Relaxed structures from a DFT study of SiI adsorbed on Si-terminated Mo5Si3(110)

They can include metastable forms and reference structures, such as a clean host or a free molecule. Learned potentials proposed many of the starting structures, and made any amorphous part.

A slab (IMo30Si25), relaxed in rev-vdW-DF2 with the first 21 atoms held:
56
Lattice="10.0396 0 0 -0.743 10.012 0 0 0 22.5" pbc="T T F"
Si 9.141 0.834 6
Si 7.344 2.503 6
Si 5.547 4.172 6
Si 3.75 5.84 6
Si 1.953 7.509 6
Si 0.156 9.178 6
Mo 6.842 0.161 7.01
Mo 1.4 1.508 7.01
Mo 3.248 3.498 7.01
Mo 7.846 4.845 7.01
Mo -0.346 6.835 7.01
Mo 4.251 8.183 7.01
Si 4.121 0.834 7.129
Si 0.527 4.172 7.129
Si 6.973 7.509 7.129
Mo 8.93 2.409 8.058
Mo 5.758 2.597 8.058
Mo 5.335 5.746 8.058
Mo 2.164 5.935 8.058
Mo 1.741 9.083 8.058
Mo 8.61 9.272 8.058
Mo 5.006 0.012 9.411
Si 0.779 0.838 9.391
Si 7.459 0.853 9.38
Mo 3.235 1.663 9.428
Mo 1.419 3.349 9.427
Si 3.879 4.177 9.396
Si 7.2 4.176 9.385
Mo -0.358 4.993 9.411
Mo 7.86 6.698 9.425
Si 0.3 7.501 9.38
Si 3.631 7.489 9.385
Mo 6.097 8.334 9.425
Mo 8.966 2.412 10.738
Mo 1.742 9.12 10.738
Mo 8.603 9.265 10.735
Mo 5.731 2.595 10.774
Mo 5.345 5.756 10.782
Mo 2.163 5.907 10.775
Mo 6.838 0.15 11.722
Mo 7.917 4.865 11.707
Mo -0.357 6.83 11.721
Mo 4.266 8.255 11.707
Si 4.157 0.818 11.77
Mo 1.393 1.5 11.834
Mo 3.252 3.502 11.826
Si 0.509 4.205 11.77
Si 6.972 7.509 11.836
Si 9.118 0.813 12.784
Si 7.392 2.512 12.751
Si 5.64 4.193 12.815
Si 3.763 5.935 12.815
Si 1.957 7.557 12.752
Si 0.136 9.153 12.783
I 2.287 2.462 14.348
Si 4.237 4.562 14.666

A slab (IMo30Si25), relaxed in rev-vdW-DF2 with the first 21 atoms held:
56
Lattice="10.0396 0 0 -0.743 10.012 0 0 0 22.5" pbc="T T F"
Si 9.141 0.834 6
Si 7.344 2.503 6
Si 5.547 4.172 6
Si 3.75 5.84 6
Si 1.953 7.509 6
Si 0.156 9.178 6
Mo 6.842 0.161 7.01
Mo 1.4 1.508 7.01
Mo 3.248 3.498 7.01
Mo 7.846 4.845 7.01
Mo -0.346 6.835 7.01
Mo 4.251 8.183 7.01
Si 4.121 0.834 7.129
Si 0.527 4.172 7.129
Si 6.973 7.509 7.129
Mo 8.93 2.409 8.058
Mo 5.758 2.597 8.058
Mo 5.335 5.746 8.058
Mo 2.164 5.935 8.058
Mo 1.741 9.083 8.058
Mo 8.61 9.272 8.058
Mo 4.999 0.019 9.424
Si 0.774 0.838 9.374
Si 7.461 0.838 9.378
Mo 3.235 1.657 9.429
Mo 1.406 3.356 9.427
Si 3.87 4.172 9.374
Si 7.242 4.173 9.396
Mo -0.361 4.997 9.44
Si 0.28 7.487 9.396
Si 3.621 7.516 9.378
Mo 6.083 8.335 9.418
Mo 7.851 6.693 9.483
Mo 8.926 2.421 10.739
Mo 5.747 2.599 10.714
Mo 5.355 5.762 10.716
Mo 2.152 5.937 10.739
Mo 1.738 9.095 10.714
Mo 8.595 9.251 10.716
Mo 6.833 0.167 11.734
Mo 1.399 1.528 11.727
Mo 3.229 3.498 11.727
Mo 4.244 8.192 11.733
Si 4.119 0.837 11.832
Si 0.528 4.171 11.792
Si 6.915 7.562 11.844
Mo 7.766 4.798 11.874
Mo -0.305 6.918 11.874
Si 9.134 0.819 12.74
Si 3.764 5.849 12.74
Si 7.324 2.457 12.797
Si 5.483 4.154 12.768
Si 1.997 7.532 12.798
Si 0.169 9.242 12.768
Si 8.273 6.301 13.701
I 7.432 7.087 15.868

A slab (IMo30Si25), relaxed in rev-vdW-DF2 with the first 21 atoms held:
56
Lattice="10.0396 0 0 -0.743 10.012 0 0 0 22.5" pbc="T T F"
Si 9.141 0.834 6
Si 7.344 2.503 6
Si 5.547 4.172 6
Si 3.75 5.84 6
Si 1.953 7.509 6
Si 0.156 9.178 6
Mo 6.842 0.161 7.01
Mo 1.4 1.508 7.01
Mo 3.248 3.498 7.01
Mo 7.846 4.845 7.01
Mo -0.346 6.835 7.01
Mo 4.251 8.183 7.01
Si 4.121 0.834 7.129
Si 0.527 4.172 7.129
Si 6.973 7.509 7.129
Mo 8.93 2.409 8.058
Mo 5.758 2.597 8.058
Mo 5.335 5.746 8.058
Mo 2.164 5.935 8.058
Mo 1.741 9.083 8.058
Mo 8.61 9.272 8.058
Mo 5.011 0.008 9.418
Si 7.473 0.827 9.379
Si 0.775 0.856 9.396
Mo 1.416 3.346 9.44
Si 3.852 4.17 9.396
Si 7.224 4.171 9.374
Mo -0.351 4.987 9.427
Mo 7.859 6.686 9.429
Si 0.28 7.505 9.374
Si 3.633 7.504 9.379
Mo 6.095 8.324 9.425
Mo 3.243 1.65 9.484
Mo 8.941 2.406 10.739
Mo 5.738 2.58 10.716
Mo 5.347 5.742 10.714
Mo 2.167 5.923 10.739
Mo 1.757 9.105 10.717
Mo 8.614 9.261 10.714
Mo 6.85 0.151 11.735
Mo 7.866 4.846 11.728
Mo -0.345 6.815 11.728
Mo 4.261 8.176 11.735
Si 4.178 0.781 11.845
Si 0.527 4.171 11.791
Si 6.975 7.507 11.832
Mo 1.359 1.425 11.875
Mo 3.328 3.545 11.876
Si 7.329 2.495 12.739
Si 1.96 7.524 12.739
Si 9.097 0.811 12.797
Si 5.611 4.189 12.768
Si 3.77 5.886 12.797
Si 0.143 9.112 12.768
Si 2.821 2.042 13.702
I 3.665 1.258 15.869

A slab (IMo30Si25), relaxed in rev-vdW-DF2 with the first 21 atoms held:
56
Lattice="10.0396 0 0 -0.743 10.012 0 0 0 22.5" pbc="T T F"
Si 9.141 0.834 6
Si 7.344 2.503 6
Si 5.547 4.172 6
Si 3.75 5.84 6
Si 1.953 7.509 6
Si 0.156 9.178 6
Mo 6.842 0.161 7.01
Mo 1.4 1.508 7.01
Mo 3.248 3.498 7.01
Mo 7.846 4.845 7.01
Mo -0.346 6.835 7.01
Mo 4.251 8.183 7.01
Si 4.121 0.834 7.129
Si 0.527 4.172 7.129
Si 6.973 7.509 7.129
Mo 8.93 2.409 8.058
Mo 5.758 2.597 8.058
Mo 5.335 5.746 8.058
Mo 2.164 5.935 8.058
Mo 1.741 9.083 8.058
Mo 8.61 9.272 8.058
Mo 5.016 0.02 9.437
Si 0.782 0.842 9.382
Si 7.488 0.829 9.379
Mo 3.24 1.644 9.439
Mo 1.4 3.353 9.439
Si 3.854 4.151 9.365
Si 7.237 4.18 9.392
Mo -0.351 5.003 9.437
Mo 7.854 6.691 9.423
Si 0.272 7.529 9.379
Si 3.633 7.527 9.391
Mo 6.091 8.328 9.422
Mo 8.927 2.465 10.747
Mo 5.762 2.575 10.704
Mo 5.317 5.726 10.66
Mo 2.141 5.937 10.704
Mo 1.798 9.085 10.747
Mo 8.629 9.293 10.724
Mo 6.843 0.198 11.737
Mo 1.404 1.512 11.744
Mo 3.214 3.462 11.731
Mo -0.309 6.838 11.738
Si 7.05 7.594 11.749
Mo 7.812 4.904 11.778
Mo 4.312 8.154 11.776
Si 4.144 0.816 11.851
Si 0.506 4.193 11.851
Si 9.15 0.85 12.771
Si 7.352 2.512 12.796
Si 5.461 4.069 12.786
Si 3.655 5.747 12.783
Si 1.963 7.519 12.796
Si 0.171 9.188 12.771
Si 5.919 6.37 13.412
I 6.49 7.01 15.751
